Relaxed crystal structures

CuTiPS5 (P-1), relaxed in HSE06+D3:
{"group": "P-1", "cell": {"a": 6.893, "b": 6.654, "c": 14.366, "alpha": 78.67, "beta": 89.84, "gamma": 76.48}, "sites": [["Cu", "2i", 0.0405, 0.3246, 0.3688], ["Cu", "2i", 0.4446, 0.7488, 0.8572], ["Ti", "2i", 0.2275, 0.499, 0.4999], ["Ti", "2i", 0.2711, 0.5029, -0.0002], ["P", "2i", 0.0669, 0.2044, 0.1505], ["P", "2i", 0.4606, 0.6678, 0.6446], ["S", "2i", 0.0069, 0.4695, 0.8823], ["S", "2i", 0.0598, 0.2315, 0.5308], ["S", "2i", 0.0987, 0.0616, 0.2842], ["S", "2i", 0.1482, 0.8725, 0.9269], ["S", "2i", 0.2617, 0.5395, 0.3295], ["S", "2i", 0.2773, 0.4582, 0.6711], ["S", "2i", 0.3156, 0.1334, 0.0702], ["S", "2i", 0.4084, 0.913, 0.7046], ["S", "2i", 0.4377, 0.7649, 0.4992], ["S", "2i", 0.4759, 0.6082, 0.0989]]}

SnP2Se3S3 (R3), relaxed in HSE06+D3:
{"group": "R3", "cell": {"a": 6.106, "c": 19.297}, "sites": [["Sn", "3a", 0, 0, 0], ["P", "3a", 0, 0, 0.2779], ["P", "3a", 0, 0, 0.3922], ["Se", "9b", 0.0033, 0.3232, 0.7558], ["S", "9b", 0.0215, 0.681, 0.9161]]}

Zn2P2S6 (C2/m), relaxed in HSE06+D3:
{"group": "C2/m", "cell": {"a": 5.897, "b": 10.21, "c": 6.59, "beta": 107.29}, "sites": [["Zn", "4g", 0, 0.1678, 0], ["P", "4i", 0.4423, 0, 0.827], ["S", "4i", 0.2515, 0, 0.2514], ["S", "8j", 0.2497, 0.3342, 0.254]]}

Pd3P2S8 (P-3m1), relaxed in HSE06+D3:
{"group": "P-3m1", "cell": {"a": 6.757, "c": 7.164}, "sites": [["Pd", "3e", 0.5, 0, 0], ["P", "2d", "1/3", "2/3", 0.3349], ["S", "2d", "1/3", "2/3", 0.6004], ["S", "6i", 0.1775, 0.8225, 0.1901]]}

Ag2ZnP2S6 (C2/c), relaxed in HSE06+D3:
{"group": "C2/c", "cell": {"a": 6.227, "b": 10.774, "c": 25.827, "beta": 95.49}, "sites": [["Ag", "8f", 0.1084, 0.0857, 0.0617], ["Ag", "8f", 0.1418, 0.0973, 0.1864], ["Zn", "8f", 0.1215, 0.4256, 0.1254], ["P", "8f", 0.1146, 0.2456, 0.5818], ["P", "8f", 0.1381, 0.2372, 0.668], ["S", "8f", 0.0026, 0.4168, 0.5605], ["S", "8f", 0.084, 0.2841, 0.4385], ["S", "8f", 0.0957, 0.1101, 0.943], ["S", "8f", 0.1553, 0.4023, 0.3106], ["S", "8f", 0.1628, 0.2044, 0.8113], ["S", "8f", 0.2496, 0.0946, 0.307]]}

CuAlP2S6 (R3), relaxed in HSE06+D3:
{"group": "R3", "cell": {"a": 5.89, "c": 18.792}, "sites": [["Cu", "3a", 0, 0, 0], ["Al", "3a", 0, 0, 0.403], ["P", "3a", 0, 0, 0.672], ["P", "3a", 0, 0, 0.787], ["S", "9b", 0.0059, 0.3467, 0.1456], ["S", "9b", 0.0208, 0.6405, 0.9768]]}

Cu2MgP2S6 (R3), relaxed in HSE06+D3:
{"group": "R3", "cell": {"a": 6.06, "c": 19.314}, "sites": [["Cu", "3a", 0, 0, 0.987], ["Cu", "3a", 0, 0, 0.1333], ["Mg", "3a", 0, 0, 0.3938], ["P", "3a", 0, 0, 0.6689], ["P", "3a", 0, 0, 0.7833], ["S", "9b", 1.0003, 0.3641, 0.1473], ["S", "9b", 1.0027, 0.6364, 0.9727]]}
